Relaxed structures from a DFT study of randomly placed Pt atoms on Si sites in PtSi (Pnma); 3.0 per 100 lattice sites, or 6% of the Si sites

They can include metastable forms, forms that only their symmetry keeps from distorting, and reference structures, such as a clean host or a free molecule. Many lattices were held, and may come from another functional. Learned potentials proposed many of the starting structures, and made any amorphous part.

A periodic cell (106 Pt and 94 Si atoms), relaxed in PBEsol with the lattice free:
200
Lattice="5.6166 3.5655 -12.0734 11.1446 7.1024 5.9856 5.5814 -14.217 -0.003" pbc="T T T"
Si 7.453 -0.861 -11.548
Pt 11.304 -9.851 -11.137
Pt 8.255 -2.671 -10.272
Pt 8.373 0.976 -10.294
Pt 8.397 4.479 -10.215
Pt 10.321 -4.49 -9.591
Pt 10.276 -0.959 -9.56
Si 10.207 2.597 -9.619
Si 4.638 2.786 -9.61
Pt 10.357 -7.848 -9.53
Si 10.158 6.231 -9.529
Si 11.891 -6.077 -8.772
Si 12.006 -9.437 -8.731
Si 12.002 0.555 -8.709
Si 6.576 -2.658 -8.581
Pt 12.101 -2.748 -8.598
Si 6.621 0.959 -8.599
Si 12.172 4.427 -8.609
Pt 13.98 -8.072 -7.856
Pt 13.989 -0.841 -7.884
Pt 8.439 2.608 -7.913
Pt 13.998 2.686 -7.93
Pt 13.98 6.217 -7.929
Pt 8.316 -7.987 -7.79
Pt 13.952 -4.594 -7.832
Pt 8.31 -4.44 -7.791
Pt 8.269 -0.948 -7.805
Pt 11.221 2.613 -7.374
Pt 5.676 2.886 -7.358
Pt 5.547 -0.84 -7.309
Pt 16.769 -4.442 -7.197
Pt 16.806 -0.925 -7.209
Pt 16.804 2.654 -7.238
Pt 11.187 6.187 -7.201
Pt 11.227 -7.873 -6.957
Pt 11.081 -0.919 -6.953
Pt 11.065 -4.518 -6.882
Si 9.457 -9.711 -6.556
Si 14.859 -2.699 -6.595
Si 9.388 0.827 -6.596
Si 3.743 0.928 -6.627
Si 14.981 0.898 -6.586
Si 9.399 4.376 -6.552
Si 14.956 4.438 -6.599
Si 14.96 7.99 -6.578
Si 14.954 -6.29 -6.517
Si 9.393 -6.229 -6.492
Si 9.447 -2.683 -6.536
Si 20.542 -2.627 -6.546
Si 18.539 -4.434 -5.574
Si 12.956 -0.863 -5.556
Si 7.347 -0.831 -5.556
Si 7.421 2.631 -5.605
Si 12.98 2.643 -5.636
Si 18.56 2.665 -5.579
Si 12.949 6.201 -5.574
Si 7.376 -7.982 -5.54
Si 13.026 -8.019 -5.503
Si 12.971 -4.47 -5.546
Si 7.375 -4.416 -5.535
Si 18.578 -0.897 -5.548
Pt 5.587 1.005 -5.227
Pt 11.204 1.072 -5.088
Pt 16.734 -6.253 -4.895
Pt 5.549 -6.158 -4.932
Pt 16.675 -2.676 -4.909
Pt 5.568 -2.504 -4.88
Pt 16.738 0.88 -4.92
Pt 11.145 4.338 -4.871
Pt 16.661 4.44 -4.932
Pt 16.719 8.013 -4.927
Pt 11.168 -9.877 -4.814
Pt 11.139 -6.239 -4.688
Pt 11.104 -2.567 -4.69
Pt 19.508 -2.695 -4.253
Pt 8.52 0.869 -4.306
Pt 14.051 0.894 -4.319
Pt 19.424 0.904 -4.265
Pt 8.384 -9.752 -4.216
Pt 8.346 -6.22 -4.173
Pt 13.956 -6.232 -4.16
Pt 8.346 -2.667 -4.211
Pt 13.909 -2.689 -4.209
Pt 2.825 0.891 -4.243
Pt 8.386 4.417 -4.207
Pt 13.916 4.433 -4.245
Pt 13.941 7.992 -4.244
Si 4.606 -4.37 -3.558
Si 15.72 -0.882 -3.556
Si 15.745 2.663 -3.557
Si 15.736 6.233 -3.594
Si 10.205 -8.08 -3.488
Si 15.734 -4.451 -3.541
Si 10.175 -4.404 -3.474
Si 4.769 -0.613 -3.458
Si 10.177 6.157 -3.537
Si 10.354 -0.637 -3.376
Si 4.755 2.493 -3.41
Si 10.331 2.498 -3.354
Pt 6.456 0.974 -2.668
Si 6.602 -9.806 -2.592
Si 17.751 -6.226 -2.579
Si 6.558 -6.147 -2.589
Si 17.74 -2.636 -2.596
Si 6.587 -2.496 -2.568
Si 17.744 0.913 -2.564
Si 12.19 -9.875 -2.511
Si 12.165 -6.234 -2.479
Si 12.154 -2.585 -2.465
Pt 12.05 0.851 -2.542
Si 12.168 4.346 -2.534
Pt 8.399 -11.559 -1.914
Pt 8.425 -8.023 -1.872
Pt 13.978 -8.019 -1.858
Pt 2.844 -4.466 -1.856
Pt 8.411 -4.454 -1.854
Pt 13.951 -4.477 -1.863
Pt 19.569 -4.405 -1.948
Pt 13.998 -0.987 -1.865
Pt 2.795 -0.887 -1.916
Pt 8.406 -0.931 -1.874
Pt 8.422 2.728 -1.859
Pt 14.001 2.733 -1.891
Pt 13.933 6.219 -1.937
Pt 5.641 -7.982 -1.392
Pt 5.642 -11.65 -1.336
Pt 5.648 -4.307 -1.315
Pt 11.199 -8.034 -1.151
Pt 16.764 -4.442 -1.237
Pt 16.734 -0.858 -1.223
Pt 16.734 2.713 -1.211
Pt 11.184 6.197 -1.214
Pt 11.179 -4.441 -1.129
Pt 5.466 -0.899 -1.07
Pt 5.473 2.815 -0.963
Pt 11.078 2.801 -0.966
Pt 11.056 -1.031 -0.917
Si 9.373 0.886 -0.557
Si 14.889 0.887 -0.6
Si 9.427 -6.235 -0.528
Si 14.961 -6.238 -0.533
Si 3.816 -2.671 -0.482
Si 9.338 -2.688 -0.453
Si 14.956 -2.701 -0.531
Si 3.811 0.902 -0.511
Si 9.355 4.459 -0.461
Si 14.961 4.478 -0.542
Si 9.339 -9.77 -0.443
Si 3.757 -6.224 -0.405
Si 7.376 -11.582 0.427
Si 7.374 -7.97 0.425
Si 18.572 -4.422 0.396
Si 1.818 -0.863 0.434
Si 7.374 -0.882 0.407
Si 12.967 -0.883 0.431
Si 7.379 2.639 0.428
Si 12.979 2.638 0.407
Si 12.978 6.202 0.432
Si 12.966 -8.013 0.497
Si 7.349 -4.44 0.471
Si 12.965 -4.442 0.494
Pt 5.833 -9.776 0.728
Pt 5.759 -6.217 0.768
Pt 5.719 -2.597 1.007
Pt 16.749 -6.219 1.072
Pt 16.742 -2.668 1.06
Pt 11.22 -6.259 1.176
Pt 5.538 0.905 1.197
Pt 11.097 0.902 1.214
Pt 11.142 4.532 1.2
Pt 11.142 -9.709 1.258
Pt 11.152 -2.766 1.254
Pt 8.485 -6.221 1.704
Pt 13.968 -6.214 1.84
Pt 13.956 -2.641 1.818
Pt 8.323 0.865 1.811
Pt 13.929 0.873 1.792
Pt 8.339 4.408 1.846
Pt 13.943 4.386 1.77
Pt 8.376 -9.791 1.865
Pt 8.384 -2.673 1.855
Si 15.739 -4.443 2.443
Si 15.735 -0.869 2.412
Si 10.155 -0.91 2.504
Si 10.162 2.692 2.52
Si 10.149 6.258 2.507
Si 10.087 -7.981 2.578
Si 10.141 -4.503 2.56
Si 17.768 -6.299 3.382
Si 12.194 4.4 3.45
Si 12.133 -9.786 3.522
Si 12.168 -6.247 3.503
Si 12.172 -2.703 3.507
Si 12.168 0.88 3.481
Pt 13.975 -0.883 4.145
Pt 13.954 -7.985 4.159
Pt 13.98 -4.396 4.161
Pt 11.168 6.127 4.763
Pt 11.201 2.661 4.85
Si 14.93 -2.641 5.592

A periodic cell (106 Pt and 94 Si atoms), relaxed in PBEsol with the lattice free:
200
Lattice="-5.6108 3.5507 12.1056 11.1421 -7.0861 6.0106 11.1549 10.6287 -0.0249" pbc="T T T"
Si 7.348 6.184 0.427
Pt 5.583 4.45 1.189
Pt 8.333 4.43 1.816
Pt 13.932 7.982 1.839
Pt 2.735 0.911 1.887
Pt 8.279 7.856 1.854
Si 10.138 2.635 2.496
Si 4.549 6.19 2.543
Si 10.144 6.278 2.462
Si 4.534 -0.922 2.566
Si 4.511 2.703 2.578
Pt 10.241 9.684 2.574
Si 11.993 8.128 3.327
Si 6.571 -2.704 3.47
Si 0.778 0.719 3.465
Si 6.561 0.888 3.533
Si 6.554 4.43 3.49
Si 12.106 4.446 3.465
Si 6.546 7.985 3.551
Pt 8.326 -0.886 4.086
Pt 2.782 -0.89 4.215
Pt 2.771 2.581 4.241
Pt 8.347 2.67 4.158
Pt 8.374 6.204 4.186
Pt 13.959 6.152 4.159
Pt 13.788 2.677 4.268
Pt 8.225 9.758 4.304
Pt 11.07 2.665 4.837
Pt 16.738 6.107 4.797
Pt 11.176 6.27 4.793
Pt 5.572 -0.936 4.872
Pt 11.038 -0.654 4.919
Pt 5.587 2.671 4.89
Pt 5.592 6.19 4.877
Pt -0.094 2.488 5.015
Pt 11.218 9.609 5.077
Pt 16.848 2.68 5.158
Si 9.315 -2.663 5.397
Si 3.803 0.875 5.538
Si 9.311 0.893 5.534
Si 14.944 0.98 5.531
Si 3.662 4.417 5.513
Si 14.973 4.372 5.515
Si 9.366 4.451 5.514
Si 20.52 4.451 5.544
Si 14.914 7.937 5.504
Si 9.337 11.479 5.525
Si 9.37 8.01 5.554
Si 7.372 -4.425 6.435
Si 12.886 -4.362 6.391
Si 12.919 -0.92 6.387
Si 7.382 -0.908 6.471
Si 1.714 2.632 6.543
Si 12.874 2.644 6.52
Si 7.356 2.687 6.523
Si 1.723 6.232 6.518
Si 7.373 6.22 6.514
Si 12.933 6.206 6.469
Si 1.816 -0.845 6.627
Si 18.672 2.672 6.629
Si 7.329 9.777 6.563
Pt 11.087 -2.628 6.891
Pt 11.214 -6.061 7.098
Pt 11.137 4.448 7.144
Pt 5.551 -2.693 7.164
Pt -0.115 0.779 7.173
Pt 5.624 0.869 7.167
Pt 5.511 4.452 7.168
Pt 5.616 7.978 7.198
Pt 11.108 0.882 7.251
Pt 16.647 0.935 7.332
Pt 16.686 4.507 7.267
Pt 11.123 7.924 7.288
Pt -0.067 4.42 7.368
Pt 14.01 -2.664 7.68
Pt 8.357 -2.67 7.803
Pt 2.901 0.934 7.8
Pt 8.355 0.889 7.829
Pt 13.876 0.857 7.836
Pt 19.506 4.541 7.824
Pt 2.881 7.962 7.783
Pt 13.9 4.425 7.859
Pt 2.725 4.463 7.856
Pt 8.353 4.454 7.878
Pt 13.914 7.949 7.873
Pt 8.363 7.999 7.893
Pt 8.301 11.56 7.885
Si 4.572 -0.902 8.523
Si 4.58 2.674 8.524
Si 10.14 2.668 8.517
Si 10.337 -4.274 8.614
Si 10.313 -1.086 8.633
Si 15.706 2.719 8.585
Si 4.552 6.208 8.57
Si 10.146 6.178 8.581
Si 15.717 6.232 8.586
Si 4.515 9.737 8.574
Si 10.225 9.808 8.684
Si -0.83 2.5 8.765
Pt 12.011 -2.678 9.423
Si 6.598 -2.698 9.477
Si 12.117 0.764 9.527
Si 6.593 0.87 9.504
Si 12.133 4.44 9.488
Si 6.56 4.469 9.489
Si 17.753 4.457 9.529
Si 6.578 7.936 9.519
Si 6.543 11.516 9.547
Pt 0.959 1.029 9.618
Si 0.961 4.426 9.641
Si 12.129 8.042 9.578
Pt 8.364 -0.918 10.135
Pt 8.368 -4.386 10.175
Pt 2.832 -0.968 10.215
Pt 13.955 -0.829 10.202
Pt -2.827 2.691 10.224
Pt 8.383 2.657 10.181
Pt 13.924 2.673 10.205
Pt 2.864 2.854 10.234
Pt 8.386 6.207 10.238
Pt 13.938 6.195 10.218
Pt 8.29 9.761 10.206
Pt 2.824 6.13 10.263
Pt 2.774 9.855 10.279
Pt 11.164 2.643 10.736
Pt 5.616 -0.952 10.787
Pt 5.637 2.696 10.798
Pt 5.556 9.653 10.832
Pt 16.647 2.689 10.925
Pt 5.629 6.193 10.925
Pt 11.168 6.179 10.863
Pt 16.73 6.22 10.912
Pt 5.58 13.307 10.856
Pt 10.964 9.697 11.004
Pt 11.009 -0.823 11.061
Pt -0.19 2.85 11.207
Pt -0.13 6.022 11.173
Si 3.573 0.926 11.432
Si 9.319 0.879 11.525
Si 14.947 0.877 11.55
Si 3.685 7.992 11.52
Si 9.412 -2.671 11.595
Si 9.341 4.401 11.621
Si 3.816 4.473 11.646
Si 14.904 4.452 11.602
Si 14.916 7.965 11.602
Si 9.336 11.552 11.576
Si -1.938 4.465 11.703
Si 9.339 7.955 11.652
Si 3.746 11.549 11.664
Si 7.378 -4.386 12.543
Si 1.738 -0.892 12.487
Si 7.322 -0.85 12.527
Si 12.968 2.644 12.52
Si 1.759 2.691 12.528
Si 7.351 9.726 12.524
Si 7.292 2.551 12.576
Si -3.884 2.692 12.619
Si 1.767 6.205 12.554
Si 7.379 6.16 12.626
Si 12.872 6.174 12.592
Pt 5.398 0.872 12.892
Pt 11.166 1.071 13.02
Pt 5.664 11.381 13.02
Pt 11.217 4.228 13.074
Pt 11.254 8.004 13.108
Pt 5.541 -2.574 13.241
Pt 16.681 4.461 13.244
Pt 5.456 7.971 13.234
Pt -0.099 0.847 13.327
Pt 5.529 4.393 13.266
Pt -0.093 4.444 13.467
Pt 8.473 0.827 13.784
Pt 8.323 -2.622 13.861
Pt 2.694 0.882 13.854
Pt 8.31 4.317 13.858
Pt 2.733 4.454 13.923
Pt 13.919 4.45 13.948
Pt 8.257 8.003 13.913
Pt 13.941 7.965 13.914
Si 4.673 -0.69 14.637
Si 15.692 6.263 14.59
Si 10.11 9.616 14.576
Si 10.323 -0.686 14.715
Si 4.672 2.498 14.652
Si 10.289 2.574 14.719
Pt 10.254 6.125 14.74
Pt 6.401 0.981 15.401
Si 11.983 4.584 15.513
Si 11.986 7.769 15.476
Si 6.569 -2.586 15.552
Pt 11.98 0.849 15.569
Si 6.577 4.406 15.57
Pt 2.71 -0.891 16.195
Pt 8.362 -0.905 16.218
Pt 8.387 2.742 16.242
Pt 13.941 6.235 16.295
Pt 5.423 -0.989 16.944
Pt 11.057 2.893 17.092
Si 9.386 0.911 17.51

A periodic cell (106 Pt and 94 Si atoms), relaxed in PBEsol with the lattice free:
200
Lattice="-11.1456 -3.5634 -6.0011 -5.5876 7.1224 12.0336 0.0087 14.2548 -6.0189" pbc="T T T"
Pt -8.362 11.641 -10.202
Si -10.171 8.01 -8.565
Si -10.131 11.581 -8.565
Si -10.076 4.426 -8.548
Pt -8.446 6.364 -8.087
Pt -8.334 9.798 -7.881
Pt -11.106 6.161 -7.2
Pt -11.115 9.804 -7.232
Pt -5.544 9.852 -7.25
Pt -11.123 13.315 -7.18
Pt -11.134 2.701 -7.108
Pt -5.694 13.156 -6.891
Si -7.405 7.921 -6.577
Si -7.405 11.513 -6.459
Si -12.921 11.557 -6.489
Pt -7.462 4.453 -6.446
Si -9.15 2.86 -5.631
Si -9.156 6 -5.615
Si -9.321 -0.817 -5.524
Si -9.351 9.695 -5.502
Si -3.797 9.738 -5.512
Si -9.354 13.345 -5.527
Si -3.766 13.349 -5.545
Pt -5.573 7.978 -5.132
Pt -11.137 7.999 -5.039
Pt -11.197 -2.677 -4.87
Pt -0.024 11.578 -4.875
Pt -11.149 0.873 -4.825
Pt -11.146 4.523 -4.829
Pt -11.154 11.494 -4.845
Pt -5.626 11.338 -4.719
Pt -5.513 4.457 -4.592
Pt -8.305 7.889 -4.268
Pt -2.698 7.98 -4.265
Pt -8.381 0.98 -4.197
Pt -13.924 11.572 -4.171
Pt -8.383 11.567 -4.198
Pt -2.819 11.58 -4.174
Pt -13.952 15.144 -4.165
Pt -2.817 15.151 -4.17
Pt -8.38 15.119 -4.13
Pt -8.304 4.385 -3.894
Si -12.154 -0.9 -3.494
Si -12.141 2.697 -3.519
Si -0.999 9.776 -3.5
Si -6.532 13.233 -3.465
Si -12.129 13.326 -3.514
Si -1.013 13.366 -3.527
Si -11.939 6.39 -3.389
Si -11.953 9.603 -3.399
Si -6.388 -0.682 -3.318
Si -6.411 2.57 -3.285
Si -6.427 6.367 -3.344
Si -6.422 9.482 -3.333
Si -10.122 0.83 -2.55
Si -10.166 4.344 -2.533
Pt -4.749 7.941 -2.542
Si -4.579 11.46 -2.464
Si -10.124 11.677 -2.55
Si -4.577 15.129 -2.467
Si -10.171 15.275 -2.525
Pt -4.69 0.869 -2.421
Si -4.544 4.451 -2.376
Pt -10.288 8.01 -2.391
Pt -8.355 -0.882 -1.862
Pt -13.92 6.239 -1.877
Pt -13.908 9.747 -1.883
Pt -8.313 9.862 -1.859
Pt -13.926 13.375 -1.872
Pt -2.78 13.369 -1.856
Pt -2.744 2.757 -1.796
Pt -8.313 6.195 -1.766
Pt -2.731 6.174 -1.79
Pt -2.743 9.827 -1.839
Pt -8.316 13.343 -1.834
Pt -8.361 2.595 -1.749
Pt -11.145 2.52 -1.221
Pt -11.116 13.536 -1.234
Pt -11.218 5.838 -1.099
Pt -11.211 10.205 -1.127
Pt -5.539 13.33 -1.119
Pt -5.559 16.917 -1.098
Pt -5.698 2.808 -0.864
Pt -5.652 6.039 -0.872
Pt -5.647 9.915 -0.911
Si -7.296 0.838 -0.457
Si -12.954 0.878 -0.484
Si -1.861 0.893 -0.532
Si -7.354 8.026 -0.512
Si -1.809 8.018 -0.497
Si -12.993 11.628 -0.484
Si -1.793 11.573 -0.528
Si -7.354 15.145 -0.48
Si -12.938 15.192 -0.518
Si -12.997 4.409 -0.44
Si -7.43 4.435 -0.365
Si -1.753 4.465 -0.447
Si -12.976 7.994 -0.42
Si -7.367 11.592 -0.431
Si -9.353 9.896 0.42
Si -9.337 2.611 0.515
Si -3.773 2.675 0.492
Si -14.903 6.18 0.481
Si -9.364 6.155 0.469
Si -3.765 6.232 0.503
Pt -10.82 8.029 0.492
Si -14.891 9.823 0.481
Si -3.748 9.761 0.474
Si -3.745 13.331 0.514
Si -14.934 13.428 0.472
Si -9.336 13.399 0.481
Si -3.771 16.905 0.512
Si -14.926 17.023 0.473
Si -9.394 16.975 0.494
Pt -11.089 4.173 1.071
Pt -11.091 11.856 1.052
Pt -11.166 15.234 1.135
Pt -11.175 0.843 1.161
Pt -5.585 15.152 1.181
Pt -5.616 0.808 1.29
Pt -5.631 8.028 1.252
Pt -5.581 11.662 1.263
Pt -5.612 4.432 1.387
Pt -14.134 7.986 1.732
Pt -13.974 11.653 1.745
Pt -13.96 4.394 1.832
Pt -2.809 7.982 1.834
Pt -2.756 11.529 1.82
Pt -8.385 15.156 1.842
Pt -13.964 15.259 1.768
Pt -2.799 4.449 1.872
Pt -8.402 4.459 1.932
Pt -8.384 8.041 1.868
Pt -8.396 11.568 1.886
Pt -8.384 18.716 1.852
Pt -12.028 9.622 2.35
Pt -11.991 6.416 2.38
Si -12.167 2.664 2.534
Si -6.602 9.83 2.535
Si -12.164 13.399 2.499
Si -6.575 16.931 2.516
Si -12.139 16.991 2.503
Si -6.587 2.621 2.596
Si -6.625 6.267 2.577
Si -6.58 13.396 2.555
Si -10.435 8.029 3.199
Si -10.383 4.728 3.362
Si -10.414 11.394 3.375
Si -15.707 4.495 3.499
Si -15.802 8.016 3.504
Si -4.578 8.016 3.51
Si -4.54 11.582 3.509
Si -10.168 15.146 3.482
Si -4.548 15.132 3.498
Si -4.587 18.726 3.489
Si -10.146 18.814 3.542
Si -4.587 4.452 3.57
Pt -14.115 9.67 3.983
Pt -8.367 2.642 4.212
Pt -13.927 2.717 4.177
Pt -2.777 2.66 4.18
Pt -8.388 6.249 4.204
Pt -2.794 6.236 4.164
Pt -13.998 6.295 4.227
Pt -8.327 9.831 4.204
Pt -8.337 13.372 4.172
Pt -8.354 16.887 4.168
Pt -11.098 13.319 4.71
Pt -11.148 2.862 4.837
Pt -5.569 16.929 4.84
Pt -5.536 20.515 4.835
Pt -5.59 6.253 4.898
Pt -11.046 9.703 4.903
Pt -5.552 9.807 4.862
Pt -5.547 13.375 4.871
Pt -11.138 6.32 4.988
Si -7.411 4.478 5.529
Si -12.913 4.573 5.524
Si -7.389 8.043 5.524
Si -12.928 8.14 5.453
Si -7.422 11.593 5.527
Si -7.367 15.112 5.52
Si -7.383 18.661 5.536
Si -3.806 6.224 6.509
Si -9.446 13.338 6.499
Si -9.378 6.309 6.552
Si -9.395 9.794 6.56
Pt -11.233 8.094 7.104
Pt -5.614 4.469 7.183
Pt -5.566 8.048 7.176
Pt -5.697 11.599 7.193
Pt -5.57 15.149 7.16
Pt -11.182 4.566 7.263
Pt -8.285 8.038 7.803
Pt -8.378 11.595 7.872
Si -6.58 6.263 8.533
Si -6.603 9.801 8.547
Si -6.582 13.394 8.566
Pt -8.304 6.152 10.22
Pt -5.579 9.791 10.883
